Relaxed surfaces of ReTiO4 (P2/c)

Miller indices refer to the conventional cell with roughly a = 4.7 Å, b = 5.6 Å, c = 4.7 Å, beta = 90.5°. A slab's termination, or an adsorbate's site, needn't be the most stable one. Unless it was free, the lattice is the bulk crystal's, which may come from another functional.

A (11-1) slab (64 O, 16 Re and 16 Ti atoms), relaxed in r2SCAN+rVV10 with the first 40 atoms held:
96
Lattice="6.5561 0 0 0.2468 13.1134 0 0 0 26.1243" pbc="T T F"
O 0.912 1.031 10.977
O 4.313 7.587 10.977
Re 4.005 4.071 11.229
Re 0.85 10.628 11.229
Ti 5.582 0.874 11.278
Ti 2.428 7.431 11.278
O 3.697 0.682 11.557
O 0.542 7.239 11.557
O 2.612 5.463 11.671
O 6.014 12.019 11.671
Re 2.304 2.074 11.999
Ti 0.727 5.27 11.95
Re 5.706 8.631 11.999
Ti 4.128 11.827 11.95
O 5.398 5.114 12.251
O 2.243 11.671 12.251
O 0.942 3.443 12.483
O 4.343 9.999 12.483
O 3.667 3.143 12.982
O 0.512 9.7 12.982
O 5.797 1.26 13.142
O 2.642 7.816 13.142
O 1.966 0.96 13.641
O 5.368 7.517 13.641
O 0.912 5.845 13.873
O 4.313 12.402 13.873
Re 0.604 2.329 14.125
Re 4.005 8.885 14.125
Ti 5.582 5.689 14.174
Ti 2.428 12.246 14.174
O 3.697 5.496 14.453
O 0.542 12.053 14.453
O 5.767 3.721 14.567
O 2.612 10.277 14.567
Ti 3.882 3.528 14.846
Ti 0.727 10.085 14.846
Re 5.459 0.332 14.896
Re 2.304 6.888 14.896
O 1.996 3.372 15.147
O 5.398 9.929 15.147
O 6.183 4.666 7.227
O 3.028 11.223 7.227
O 2.258 4.387 7.875
O 5.659 10.943 7.875
O 4.442 2.743 8.029
O 1.288 9.3 8.029
Ti 2.694 2.65 8.366
Re 0.855 5.541 8.398
Ti 6.095 9.206 8.366
Re 4.257 12.098 8.398
O 2.638 0.567 8.506
O 0.66 2.267 8.479
O 6.039 7.124 8.506
O 4.061 8.824 8.479
Re 5.852 3.744 8.898
Re 2.698 10.301 8.898
Ti 0.827 0.481 9.162
Ti 4.228 7.037 9.162
O 5.523 0.202 9.294
O 2.368 6.759 9.294
O 4.498 5.093 9.57
O 1.344 11.65 9.57
O 0.574 4.764 10.119
O 3.975 11.321 10.119
O 2.675 2.963 10.219
O 6.077 9.52 10.219
O 5.35 2.697 10.664
O 2.195 9.254 10.664
O 4.114 1.705 15.46
O 0.96 8.262 15.46
O 0.232 1.439 15.905
O 3.634 7.996 15.905
O 5.735 6.195 16.005
O 2.581 12.752 16.005
O 1.811 5.866 16.555
O 5.213 12.423 16.555
O 3.941 4.201 16.83
O 0.787 10.757 16.83
Ti 2.081 3.922 16.962
Ti 5.483 10.479 16.962
Re 3.611 0.658 17.226
Re 0.457 7.215 17.226
O 2.248 2.135 17.645
O 0.27 3.836 17.619
O 5.649 8.692 17.645
O 3.671 10.393 17.618
Re 5.454 5.418 17.726
Re 2.3 11.975 17.726
Ti 0.214 1.753 17.758
Ti 3.616 8.309 17.759
O 5.022 1.659 18.095
O 1.867 8.216 18.095
O 0.65 0.016 18.249
O 4.052 6.572 18.249
O 0.126 6.293 18.897
O 3.528 12.85 18.897

A (110) slab (48 O, 12 Re and 12 Ti atoms), relaxed in r2SCAN+rVV10 with the first 24 atoms held:
72
Lattice="4.7951 0 0 0.2889 14.5494 0 0 0 24.6129" pbc="T T F"
O 0.293 1.554 10.919
O 0.437 8.829 10.919
O 1.948 5.168 11.001
O 2.093 12.443 11.001
Ti 3.524 4.46 11.828
Ti 3.669 11.735 11.828
Re 3.452 0.897 11.889
O 2.69 2.736 11.891
O 4.346 6.298 11.93
Re 3.596 8.171 11.889
O 2.835 10.011 11.891
O 4.49 13.573 11.93
O 1.816 0.072 12.721
Re 1.054 1.911 12.724
O 0.305 3.785 12.683
O 1.96 7.346 12.721
Re 1.199 9.186 12.724
O 0.449 11.059 12.683
Ti 1.127 5.623 12.784
Ti 1.271 12.897 12.784
O 2.702 4.915 13.612
O 2.847 12.189 13.612
O 4.213 1.254 13.694
O 4.358 8.529 13.694
O 0.576 4.441 7.269
O 0.72 11.716 7.269
O 2.111 0.838 7.604
O 2.256 8.113 7.604
O 4.393 1.851 8.222
O 4.538 9.126 8.222
O 2.906 5.467 8.283
O 3.051 12.741 8.283
Re 3.969 3.765 8.351
Re 4.113 11.04 8.351
Ti 3.578 7.257 8.478
Ti 3.722 14.532 8.478
O 0.518 6.722 9.034
O 0.662 13.997 9.034
Ti 1.209 1.451 9.09
O 2.175 3.097 9.112
Re 1.145 4.854 9.104
Ti 1.353 8.725 9.09
O 2.319 10.372 9.112
Re 1.289 12.128 9.104
O 2.691 0.505 10.071
O 2.836 7.78 10.071
O 4.387 4.163 10.161
O 4.531 11.438 10.161
O 1.815 2.303 14.542
O 0.264 5.92 14.452
O 1.96 9.578 14.542
O 0.408 13.194 14.452
Ti 3.297 1.358 15.523
Re 3.506 5.229 15.509
O 2.476 6.985 15.5
Ti 3.442 8.632 15.523
Re 3.65 12.504 15.509
O 2.62 14.26 15.501
O 4.133 3.361 15.579
O 4.277 10.636 15.579
Ti 1.073 2.826 16.135
Ti 1.217 10.101 16.135
O 1.744 4.616 16.33
Re 0.682 6.318 16.262
O 1.889 11.891 16.33
Re 0.826 13.592 16.262
O 0.113 0.957 16.391
O 0.257 8.231 16.391
O 2.395 1.97 17.009
O 2.539 9.244 17.009
O 4.075 5.642 17.343
O 4.219 12.917 17.343

A (22-1) slab (112 O, 28 Re and 28 Ti atoms), relaxed in r2SCAN+rVV10 with the first 72 atoms held:
168
Lattice="10.5155 0 0 -3.8019 14.0469 0 0 0 27.7171" pbc="T T F"
O 8.482 2.506 11.863
O 0.12 4.363 11.939
O 2.287 6.012 11.927
O 6.581 9.529 11.863
O -1.781 11.386 11.939
O 0.386 13.036 11.927
O 6.341 0.791 11.962
O 4.441 7.815 11.962
Re 7.285 4.072 12.146
Ti 4.181 5.824 12.143
Re 5.384 11.095 12.146
Ti 2.28 12.847 12.143
Ti 8.235 0.637 12.203
Re 5.131 2.388 12.2
Ti 6.335 7.66 12.203
Re 3.23 9.412 12.2
O 10.13 0.448 12.419
O 1.781 2.098 12.407
O 6.075 5.669 12.384
O 8.229 7.472 12.419
O -0.12 9.121 12.407
O 4.174 12.693 12.384
O 3.934 3.955 12.483
O 2.034 10.978 12.483
O 4.175 1.241 13.549
O 2.274 8.265 13.549
O 6.328 3.098 13.624
O 8.495 4.748 13.613
O 0.133 6.55 13.647
O 4.427 10.122 13.624
O 6.594 11.771 13.613
O -1.768 13.574 13.647
Re 2.978 2.807 13.831
Ti -0.126 4.559 13.828
Re 1.077 9.831 13.831
Ti -2.027 11.583 13.828
Re 0.824 1.124 13.886
Ti 2.027 6.396 13.889
Re -1.077 8.148 13.886
Ti 0.126 13.419 13.889
O 7.989 0.833 14.093
O 1.768 4.405 14.07
O 3.921 6.207 14.105
O 6.088 7.857 14.093
O -0.133 11.428 14.07
O 2.02 13.231 14.105
O -0.373 2.69 14.169
O -2.274 9.714 14.169
O 8.482 7 15.234
O 6.581 14.024 15.234
O 2.021 1.834 15.31
O 4.188 3.483 15.298
O 6.341 5.286 15.333
O 0.12 8.857 15.31
O 2.287 10.507 15.298
O 4.441 12.309 15.333
Re 9.186 1.543 15.517
Ti 6.082 3.295 15.514
Re 7.285 8.566 15.517
Ti 4.181 10.318 15.514
Ti 8.235 5.131 15.574
Re 5.131 6.883 15.571
Ti 6.335 12.155 15.574
Re 3.23 13.907 15.571
O 7.976 3.14 15.755
O -0.386 4.943 15.79
O 1.781 6.592 15.778
O 6.075 10.164 15.755
O -2.287 11.966 15.79
O -0.12 13.616 15.778
O 5.835 1.426 15.854
O 3.934 8.449 15.854
O 4.388 5.76 7.211
O 2.487 12.784 7.211
O 4.61 3.2 8.4
O 2.709 10.223 8.4
O 6.679 5.013 8.484
O 4.778 12.036 8.484
O 6.243 1.17 8.646
O 4.342 8.194 8.646
O 2.582 1.539 8.652
Re 3.609 4.843 8.695
O 0.681 8.562 8.652
Re 1.708 11.866 8.695
Re 5.394 6.369 8.754
Re 3.493 13.392 8.754
Ti 6.614 3.159 8.879
Ti 4.713 10.182 8.879
Ti 4.322 1.166 8.977
O -0.084 4.618 8.958
Ti 2.422 8.19 8.977
O -1.985 11.642 8.958
O 8.357 2.954 9.074
O 2.183 6.282 9.08
O 6.457 9.978 9.074
O 0.282 13.306 9.08
O 2.359 3.866 10.027
O 0.458 10.889 10.027
O 8.56 0.171 10.169
O 0.178 1.966 10.165
O 6.659 7.194 10.169
O -1.723 8.989 10.165
Ti 2.052 2.028 10.337
O 4.502 5.54 10.258
Ti 0.151 9.051 10.337
O 2.601 12.564 10.258
Re -0.941 3.676 10.397
Re 0.969 5.302 10.44
Re -2.842 10.7 10.397
Re -0.932 12.326 10.44
Ti 10.405 0.068 10.61
O -0.164 6.903 10.595
Ti 8.504 7.092 10.61
O -2.065 13.926 10.595
O 3.989 1.635 10.74
O 6.123 3.325 10.69
O 2.088 8.659 10.74
O 4.222 10.349 10.69
O 8.319 5.166 10.795
O 6.418 12.19 10.795
O 4.098 5.789 16.922
O 2.197 12.812 16.922
O 8.194 0.606 17.027
O -0.187 2.296 16.977
O 6.293 7.63 17.027
O -2.088 9.32 16.977
Ti 3.912 3.863 17.107
O 2.065 4.052 17.122
Ti 2.011 10.886 17.107
O 0.164 11.075 17.122
Re 4.743 0.255 17.32
Re 0.932 5.653 17.277
Re 2.842 7.278 17.32
Re -0.969 12.676 17.277
Ti 1.75 1.904 17.38
Ti -0.151 8.927 17.38
O 5.758 3.761 17.549
O 7.915 5.415 17.46
O 3.857 10.784 17.549
O 6.014 12.438 17.46
O 3.624 1.966 17.552
O 1.723 8.989 17.552
O 1.443 0.066 17.69
O -0.458 7.089 17.69
O 5.96 0.977 18.643
O -0.282 4.673 18.637
O 4.059 8.001 18.643
O -2.183 11.696 18.637
Ti -0.521 2.765 18.74
Ti -2.422 9.789 18.74
Ti 7.704 0.773 18.838
O 1.985 6.337 18.759
Ti 5.803 7.796 18.838
O 0.084 13.36 18.759
Re 7.022 4.586 18.963
Re 8.808 6.112 19.022
Re 5.121 11.609 18.963
Re 6.907 13.136 19.022
O 1.22 2.393 19.065
O 8.074 2.761 19.071
O -0.681 9.416 19.065
O 6.173 9.785 19.071
O 5.737 5.942 19.233
O 3.836 12.966 19.233
O 9.707 0.732 19.317
O 7.806 7.755 19.317
O 8.029 5.195 20.506
O 6.128 12.218 20.506

A (011) slab (48 O, 12 Re and 12 Ti atoms), relaxed in r2SCAN+rVV10 with the first 28 atoms held:
72
Lattice="4.6233 0 0 -0.2997 14.77 0 0 0 25.4046" pbc="T T F"
O 3.313 3.403 10.762
O 3.164 10.788 10.762
O 1.105 1.878 10.996
O 0.955 9.263 10.996
Re 4.586 0.278 11.313
Re 4.436 7.663 11.313
O 3.238 6.071 11.636
O 3.089 13.456 11.636
O 1.085 4.425 11.96
O 0.935 11.81 11.96
Re 4.511 2.833 12.283
Re 4.361 10.218 12.283
O 3.368 1.233 12.599
O 3.219 8.618 12.599
O 1.01 7.093 12.834
O 0.86 14.478 12.834
Ti 2.124 5.453 13.198
Ti 1.975 12.838 13.198
O 3.293 3.953 13.429
O 3.144 11.338 13.429
O 1.03 2.268 13.813
O 0.88 9.653 13.813
Ti 2.199 0.768 14.044
Ti 2.049 8.153 14.044
O 3.164 6.513 14.408
O 3.014 13.898 14.408
O 0.955 4.988 14.643
O 0.805 12.373 14.643
O 0.398 5.915 7.326
O 0.248 13.3 7.326
O 3.127 3.141 7.943
O 2.977 10.526 7.943
Re 4.265 4.509 8.297
Re 4.115 11.894 8.296
O 1.105 1.103 8.379
O 0.956 8.488 8.379
O 2.832 5.851 8.547
O 2.683 13.236 8.547
Re 4.436 7.037 8.849
Re 4.286 14.422 8.849
O 1.063 3.937 9.246
O 0.914 11.322 9.246
Ti 2.153 2.204 9.379
Ti 2.003 9.589 9.379
O 3.382 0.874 9.827
O 3.232 8.259 9.827
O 1.042 6.544 10.228
O 0.892 13.929 10.228
Ti 2.444 5.047 10.327
Ti 2.294 12.432 10.327
Re 4.435 3.388 14.914
Re 4.285 10.773 14.914
O 3.249 1.793 15.355
O 3.099 9.178 15.355
O 1.178 0.163 15.707
O 1.029 7.548 15.707
Re 4.415 5.98 15.954
Re 4.265 13.365 15.954
O 3.232 4.367 16.233
O 3.083 11.752 16.233
O 0.905 2.786 16.434
O 0.755 10.171 16.434
Ti 2.413 1.091 16.902
Ti 2.264 8.476 16.902
O 3.386 7.114 17.154
O 3.236 14.499 17.154
Ti 1.896 3.891 17.424
Ti 1.746 11.276 17.424
O 0.834 5.353 17.508
O 0.684 12.738 17.508
O 2.568 2.347 18.245
O 2.418 9.732 18.245

A (101) slab (64 O, 16 Re and 16 Ti atoms), relaxed in r2SCAN+rVV10 with the first 36 atoms held:
96
Lattice="6.7641 0 0 0 11.237 0 0 0 27.8034" pbc="T T F"
O 5.648 0.765 11.998
O 5.602 3.541 12.03
O 5.648 6.384 11.998
O 5.602 9.159 12.03
Re 0.875 0.657 12.264
Ti 4.257 2.057 12.264
Re 0.875 6.275 12.264
Ti 4.257 7.675 12.264
O 2.867 0.765 12.529
O 2.913 3.541 12.498
O 2.867 6.384 12.529
O 2.913 9.159 12.498
O 0.634 4.853 13.636
O 0.634 10.472 13.636
O 0.588 2.078 13.668
O 0.588 7.696 13.668
Ti 6.008 3.562 13.902
Re 2.626 4.962 13.902
Ti 6.008 9.18 13.902
Re 2.626 10.58 13.902
O 4.664 2.078 14.136
O 4.664 7.696 14.136
O 4.618 4.853 14.167
O 4.618 10.472 14.167
O 2.385 0.765 15.274
O 2.339 3.541 15.306
O 2.385 6.384 15.274
O 2.339 9.159 15.306
Re 4.377 0.657 15.54
Ti 0.995 2.057 15.54
Re 4.377 6.275 15.54
Ti 0.995 7.675 15.54
O 6.369 0.765 15.805
O 6.415 3.541 15.773
O 6.369 6.384 15.805
O 6.415 9.159 15.773
O 4.754 10.665 7.389
O 4.116 5.086 7.504
O 4.517 2 7.647
O 3.892 8.089 7.725
Re 3.129 9.935 7.928
Ti 4.29 3.551 8.434
O 2.386 0.44 8.455
O 1.67 8.959 8.643
O 1.982 6.387 8.689
Re 3.77 6.573 8.727
O 2.273 3.291 8.77
Re 4.378 0.536 8.985
Ti 0.796 2.115 9.049
O 6.374 0.69 9.18
O 6.191 3.505 9.206
O 5.837 6.31 9.193
Ti 0.41 7.666 9.229
O 6.033 9.077 9.45
O 4.01 4.868 10.107
O 3.973 2.161 10.325
O 3.734 7.715 10.394
Ti 2.511 9.235 10.518
O 3.933 10.605 10.542
Re 5.907 10.568 10.616
Ti 2.557 3.629 10.653
Re 6.002 4.946 10.666
O 1.207 2.073 10.811
O 1.194 4.857 10.868
O 1.087 7.719 10.926
O 1.146 10.471 10.889
O 4.166 2.1 16.877
O 4.107 4.852 16.914
O 4.058 10.476 16.935
O 4.045 7.691 16.993
Re 6.014 10.564 17.137
Re 6.11 4.95 17.187
Ti 2.695 9.248 17.151
Ti 2.741 3.617 17.285
O 1.32 4.987 17.261
O 1.519 2.097 17.409
O 1.279 7.78 17.478
O 1.242 10.486 17.697
O 5.985 3.459 18.353
O 6.18 0.692 18.61
Ti 4.843 2.048 18.574
O 5.643 6.308 18.624
O 5.825 9.123 18.598
Re 0.876 6.155 18.818
Ti 4.454 7.731 18.754
O 2.979 8.91 19.033
O 3.271 0.768 19.114
Re 1.483 0.955 19.077
O 3.583 3.341 19.16
O 2.869 6.06 19.347
Ti 0.961 9.17 19.369
Re 2.126 4.318 19.875
O 1.361 2.471 20.079
O 0.736 7.619 20.157
O 1.137 10.706 20.299
O 0.5 5.046 20.414
